Relaxed structures: Pm-3m RbGeI3(110) on Fddd Ag2SO4(011)

1 cell of RbGeI3(110) on 1 of Ag2SO4(011), with [001] along [100]; the film is strained by −0.9% and −1.7% in the plane and +1.3% along its normal. The learned potential PET-MAD placed the film on the substrate, for up to three pairs of terminations. DFT then relaxed up to 6 Å on each side of the interface, with the rest of the substrate held and the rest of the film rigid, and the same atoms of each slab alone.

The interface (20 Ag, 6 Ge, 18 I, 40 O, 6 Rb and 10 S atoms), relaxed in r2SCAN+rVV10:
100
Lattice="5.7743 0 0 0 8.098 0 0 0 57.6" pbc="T T F"
O 3.51 0.457 6.884
O 3.679 4.506 6.882
Ag 5.655 5.317 7.248
Ag 1.54 1.268 7.253
O 5.27 1.856 7.825
O 1.922 5.903 7.832
S 4.416 0.644 8.027
S 2.78 4.694 8.03
O 1.896 3.509 8.186
O 5.301 7.558 8.178
O 3.641 0.815 9.298
O 3.562 4.867 9.297
Ag 5.603 3.493 9.553
Ag 1.594 7.54 9.553
Ag 2.846 2.67 10.55
Ag 4.365 6.719 10.549
O 0.85 1.332 10.844
O 0.593 5.382 10.845
O 4.93 2.666 11.921
O 2.288 6.715 11.921
S 0 1.453 12.058
S 1.444 5.502 12.058
O 4.93 0.24 12.196
O 2.288 4.29 12.196
O 0.844 1.578 13.273
O 0.6 5.627 13.273
Ag 2.887 0.299 13.493
Ag 4.331 4.348 13.493
Ag 1.444 3.473 14.58
Ag 0 7.522 14.58
O 3.487 2.194 14.8
O 3.731 6.243 14.8
O 5.175 3.531 15.876
O 2.043 7.58 15.876
S 4.331 2.318 16.014
S 2.887 6.367 16.014
O 5.175 1.106 16.152
O 2.043 5.155 16.152
O 3.487 2.443 17.228
O 3.731 6.492 17.228
Ag 1.444 1.164 17.448
Ag 0 5.213 17.448
Ag 4.331 0.289 18.535
Ag 2.887 4.338 18.535
O 0.844 3.059 18.755
O 0.6 7.108 18.755
O 2.288 0.347 19.832
O 4.93 4.396 19.832
S 0 3.184 19.969
S 1.444 7.233 19.969
O 4.93 1.971 20.107
O 2.288 6.02 20.107
O 0.859 3.304 21.177
O 0.601 7.364 21.189
Ag 4.276 6.258 21.347
Ag 2.862 1.953 21.415
Ag 0.182 1.207 22.534
Ag 1.776 5.165 22.522
O 3.625 3.747 22.657
O 3.768 0.113 22.902
O 5.348 5.295 23.331
S 4.545 4.108 23.778
S 2.917 0.094 24.129
O 5.451 2.966 24.057
O 2.056 6.979 24.08
O 2.046 1.294 24.163
Ag 5.72 7.255 24.755
O 3.771 4.482 24.967
Ag 1.735 3.417 25.174
O 3.772 0.059 25.344
I 0.647 5.39 26.915
I 3.389 2.662 28.029
Rb 3.499 7.107 28.053
Ge 0.487 2.93 28.225
I 0.548 0.24 30.083
I 0.48 4.114 30.683
Rb 3.391 2.555 32.412
Ge 0.503 6.604 32.412
I 3.391 6.604 32.412
I 0.503 0.531 34.499
I 0.503 4.58 34.499
Ge 0.503 2.555 36.585
I 3.391 2.555 36.585
Rb 3.391 6.604 36.585
I 0.503 0.531 38.672
I 0.503 4.58 38.672
Rb 3.391 2.555 40.758
Ge 0.503 6.604 40.758
I 3.391 6.604 40.758
I 0.503 0.531 42.844
I 0.503 4.58 42.844
Ge 0.503 2.555 44.931
I 3.391 2.555 44.931
Rb 3.391 6.604 44.931
I 0.505 0.212 46.824
I 0.505 4.392 47.15
Rb 3.395 2.526 48.67
I 3.387 6.638 49.324
Ge 0.503 7.157 49.349
I 0.507 1.361 50.778

The strained slab of Pm-3m RbGeI3(110) alone (6 Ge, 18 I and 6 Rb atoms), relaxed in r2SCAN+rVV10:
30
Lattice="5.7743 0 0 0 8.098 0 0 0 38.4" pbc="T T F"
I 0.471 5.364 7.096
I 3.411 2.599 8.518
Ge 0.465 3.076 8.524
Rb 3.377 6.542 9.192
I 0.508 0.301 10.724
I 0.51 4.23 11.034
Rb 3.395 2.521 12.939
Ge 0.508 6.571 12.939
I 3.395 6.571 12.939
I 0.508 0.497 15.025
I 0.508 4.546 15.025
Ge 0.508 2.521 17.112
I 3.395 2.521 17.112
Rb 3.395 6.571 17.112
I 0.508 0.497 19.198
I 0.508 4.546 19.198
Rb 3.395 2.521 21.285
Ge 0.508 6.571 21.285
I 3.395 6.571 21.285
I 0.508 0.497 23.371
I 0.508 4.546 23.371
Ge 0.508 2.521 25.457
I 3.395 2.521 25.457
Rb 3.395 6.571 25.457
I 0.509 0.178 27.35
I 0.509 4.358 27.677
Rb 3.399 2.492 29.197
I 3.391 6.605 29.851
Ge 0.507 7.123 29.876
I 0.511 1.327 31.304
